Relaxed structures: R-3m KPrS2(10-14) on Fd-3m Si(100)

2 cells of KPrS2(10-14) on 5 of Si(100), with [20-2-1] along [01-3]; the film is strained by +2.1% and −2.1% in the plane and +0.2% along its normal. The learned potential PET-MAD placed the film on the substrate, for up to three pairs of terminations. DFT then relaxed up to 6 Å on each side of the interface, with the rest of the substrate held and the rest of the film rigid, and the same atoms of each slab alone.

The interface (10 H, 12 K, 12 Pr, 24 S and 85 Si atoms), relaxed in r2SCAN+rVV10:
143
Lattice="3.8403 7.6806 0 -7.6806 3.8403 0 0 0 56" pbc="T T F"
H -1.917 1.659 7.488
H -5.758 5.5 7.488
H -1.917 5.5 7.488
H 1.923 5.5 7.488
H -1.917 9.34 7.488
H -5.766 3.691 8.638
H -1.926 3.691 8.638
H -5.766 7.531 8.638
H -1.926 7.531 8.638
H 1.915 7.531 8.638
Si -1.92 2.223 8.862
Si -5.761 6.063 8.862
Si -1.92 6.063 8.862
Si 1.92 6.063 8.862
Si -1.92 9.904 8.862
Si -0.001 1.895 10.153
Si -3.842 5.736 10.153
Si -0.001 5.736 10.153
Si -3.842 9.576 10.153
Si -0.001 9.576 10.153
Si -3.84 3.818 11.509
Si 0 3.818 11.509
Si -3.84 7.658 11.509
Si 0 7.658 11.509
Si -3.84 11.498 11.509
Si -5.761 3.842 12.865
Si -1.921 3.842 12.865
Si 1.92 3.842 12.865
Si -1.921 7.683 12.865
Si 1.92 7.683 12.865
Si -1.92 1.92 14.22
Si -5.76 5.76 14.22
Si -1.92 5.76 14.22
Si 1.92 5.76 14.22
Si -1.92 9.601 14.22
Si -3.84 1.92 15.578
Si 0 1.92 15.578
Si -3.84 5.76 15.578
Si 0 5.76 15.578
Si -3.84 9.601 15.578
Si 0 0 16.936
Si -3.84 3.84 16.936
Si 0 3.84 16.936
Si -3.84 7.681 16.936
Si 0 7.681 16.936
Si -5.76 3.84 18.293
Si -1.92 3.84 18.293
Si 1.92 3.84 18.293
Si -1.92 7.681 18.293
Si 1.92 7.681 18.293
Si -1.92 1.92 19.651
Si -5.76 5.76 19.651
Si -1.92 5.76 19.651
Si 1.92 5.76 19.651
Si -1.92 9.601 19.651
Si -3.84 1.92 21.009
Si 0 1.92 21.009
Si -3.84 5.76 21.009
Si 0 5.76 21.009
Si -3.84 9.601 21.009
Si 0 0 22.367
Si -3.84 3.84 22.367
Si 0 3.84 22.367
Si -3.84 7.681 22.367
Si 0 7.681 22.367
Si -5.76 3.84 23.724
Si -1.92 3.84 23.724
Si 1.92 3.84 23.724
Si -1.92 7.681 23.724
Si 1.92 7.681 23.724
Si -1.92 1.92 25.082
Si -5.76 5.76 25.082
Si -1.92 5.76 25.082
Si 1.92 5.76 25.082
Si -1.92 9.601 25.082
Si 0.004 1.825 26.417
Si -0.004 5.729 26.398
Si -3.837 5.833 26.424
Si -3.846 1.941 26.474
Si -3.831 9.609 26.503
Si -0.007 3.764 27.67
Si -3.872 3.945 27.767
Si -0.031 7.603 27.808
Si -7.631 3.834 27.921
Si -3.798 7.697 27.9
Si -1.915 3.822 29.012
Si 1.863 3.809 29.107
Si 1.924 7.848 29.249
Si -5.671 3.936 29.276
Si -1.863 7.691 29.311
Si 1.054 5.834 29.91
Si -2.602 2.06 30.391
Si -1.284 5.608 30.41
Si -1.215 9.656 30.442
Si -6.357 5.893 30.58
S -1.629 4.913 32.479
S -5.417 6.408 32.559
Pr -0.688 1.891 32.849
Pr -4.481 3.656 32.805
K -2.556 7.861 32.971
K 1.394 5.752 33.178
S -3.446 10.851 33.211
S 0.474 8.717 33.365
S -4.376 3.969 35.703
S -0.535 2.129 35.776
K -1.423 5.183 36.002
K -5.241 7.021 36.02
Pr -3.324 10.928 36.041
Pr 0.532 9.003 36.079
S 1.585 6.27 36.249
S -2.299 8.229 36.223
S 0.498 8.945 38.933
S -3.342 10.865 38.933
K -0.372 2.424 39.091
K -4.212 4.344 39.091
Pr 1.549 6.264 39.091
Pr -2.292 8.184 39.091
S -1.242 5.504 39.251
S -5.082 7.425 39.251
S 1.534 6.216 41.974
S -2.306 8.137 41.974
K -3.177 1.616 42.132
K -7.017 3.536 42.132
Pr -1.256 5.455 42.132
Pr -5.096 7.375 42.132
S -0.206 2.776 42.291
S -4.046 4.696 42.291
S -1.3 5.386 45.046
S -5.14 7.306 45.046
Pr -0.238 2.702 45.211
Pr -4.078 4.622 45.211
K 1.665 6.507 45.2
K -2.175 8.427 45.2
S -3.045 1.888 45.323
S -6.885 3.808 45.323
Pr -3.119 1.739 48.123
S -0.307 2.564 48.072
Pr -6.959 3.66 48.123
S -4.148 4.485 48.072
K -1.146 5.681 48.308
K -4.987 7.601 48.308
S 1.838 6.848 48.377
S -2.003 8.768 48.377

The strained slab of R-3m KPrS2(10-14) alone (12 K, 12 Pr and 24 S atoms), relaxed in r2SCAN+rVV10:
48
Lattice="3.8403 7.6806 0 -7.6806 3.8403 0 0 0 28.8" pbc="T T F"
S -1.597 4.767 6.678
K 1.399 5.958 6.683
S -5.438 6.687 6.679
K -2.441 7.878 6.684
Pr -0.48 2.202 6.988
Pr -4.32 4.122 6.988
S 0.557 9.074 6.968
S -3.284 10.994 6.968
S -0.556 2.05 9.736
S -4.396 3.97 9.736
K -1.411 5.139 9.841
K -5.252 7.059 9.841
Pr 0.482 8.925 9.819
Pr -3.358 10.844 9.819
S 1.553 6.267 9.984
S -2.287 8.187 9.984
S 0.472 8.892 12.716
S -3.368 10.812 12.716
K -0.398 2.371 12.875
K -4.238 4.291 12.875
Pr 1.523 6.21 12.875
Pr -2.318 8.131 12.875
S -1.268 5.451 13.034
S -5.108 7.371 13.034
S 1.508 6.163 15.757
S -2.332 8.084 15.757
Pr -1.282 5.402 15.915
Pr -5.122 7.322 15.915
K 0.638 9.243 15.915
K -3.202 11.163 15.915
S -0.232 2.723 16.075
S -4.072 4.643 16.075
S -1.326 5.333 18.829
S -5.166 7.253 18.829
Pr -0.264 2.649 18.995
Pr -4.104 4.569 18.995
K 1.639 6.454 18.983
K -2.201 8.374 18.983
S -3.07 1.835 19.107
S -6.911 3.755 19.107
Pr -3.145 1.686 21.907
S -0.333 2.511 21.856
Pr -6.985 3.606 21.907
S -4.174 4.432 21.856
K -1.172 5.628 22.091
K -5.013 7.548 22.091
S 1.812 6.795 22.16
S -2.029 8.715 22.16
